Relaxed structures from a DFT study of the aqueous cleavage of the Si-Si bond of Si(SiH3)(OH)2-SiH3 (a cluster model of silicon) by water (helped by NH3); 3 further explicit waters

They can include metastable forms and fragments. Learned potentials proposed many of the starting structures.

The reactants' complex (19 H, 1 N, 6 O and 3 Si atoms, singlet), relaxed in B3LYP-D4 in a continuum of water:
29
pbc="F F F"
O 0.866 -0.814 1.734
Si 0.049 -1.31 0.364
O -0.934 -0.172 -0.223
Si 1.674 -1.903 -1.256
Si -1.152 -3.217 1.074
O 1.269 2.865 -0.457
N -0.992 2.116 1.154
O -0.004 1.267 -2.225
O -3.561 -0.588 -0.286
O 2.628 1.201 1.243
H 1.529 -0.088 1.595
H -1.036 1.171 0.643
H 2.524 -3.039 -0.797
H 1.051 -2.322 -2.545
H 2.593 -0.769 -1.561
H -2.106 -2.895 2.175
H -1.947 -3.797 -0.045
H -0.249 -4.293 1.572
H 1.672 3.657 -0.842
H 0.855 2.362 -1.21
H -0.817 1.972 2.153
H -0.209 2.653 0.736
H -1.868 2.634 1.038
H -0.753 1.686 -2.674
H -0.41 0.695 -1.503
H -3.714 -1.281 -0.945
H -2.57 -0.453 -0.285
H 2.204 1.812 0.59
H 3.406 0.848 0.786

The products' complex (19 H, 1 N, 6 O and 3 Si atoms, singlet), relaxed in B3LYP-D4 in a continuum of water:
29
pbc="F F F"
O 1.631 -0.139 -0.671
Si 0.399 -0.618 -1.673
O -0.468 -1.827 -1.09
Si -1.003 1.199 -2.211
Si 1.868 3.18 0.159
O -1.662 0.552 2.007
N 0.388 -2.889 1.178
O 0.935 -0.194 1.989
O -2.651 -1.287 0.273
O 1.281 -1.002 -3.042
H 1.417 -0.093 0.291
H -1.847 -1.487 -0.303
H -0.266 2.366 -2.774
H -2.01 0.795 -3.237
H -1.772 1.694 -1.036
H 2.291 3.032 -1.253
H 2.768 2.399 1.041
H 1.95 4.614 0.538
H -2.078 -0.104 1.386
H -2.097 0.404 2.86
H -0.37 -3.364 1.678
H 0.776 -1.342 -3.795
H 1.171 -3.54 1.064
H 1.457 0.314 2.627
H 0 0.138 2.067
H 0.044 -2.53 0.214
H 0.471 2.718 0.325
H -3.318 -0.928 -0.33
H 0.697 -2.06 1.718

An intermediate (19 H, 1 N, 6 O and 3 Si atoms, singlet), relaxed in B3LYP-D4 in a continuum of water:
29
pbc="F F F"
O -0.592 -1.508 -0.405
Si 0.352 -0.86 0.878
O 1.864 -1.372 0.031
Si 1.201 1.35 0.873
Si 0.791 -2.291 2.713
O -0.086 -0.298 -2.824
N -2.628 1.585 0.241
O -1.175 2.079 -2.117
O -1.146 -0.182 1.704
O 2.655 -0.388 -2.343
H -1.544 -1.397 -0.258
H 1.952 -2.33 -0.089
H 2.041 1.559 2.093
H 2.083 1.681 -0.282
H 0.155 2.412 0.926
H -0.434 -2.712 3.459
H 1.663 -1.61 3.718
H 1.511 -3.545 2.336
H 0.898 -0.249 -2.801
H -1.712 2.39 -2.861
H -3.556 1.203 0.033
H -2.742 2.464 0.755
H -2.116 1.772 -0.657
H 2.404 -0.725 -1.437
H -0.761 1.23 -2.429
H -1.738 -0.844 2.092
H -2.079 0.893 0.834
H -0.301 -0.792 -1.996
H 3.041 0.486 -2.184
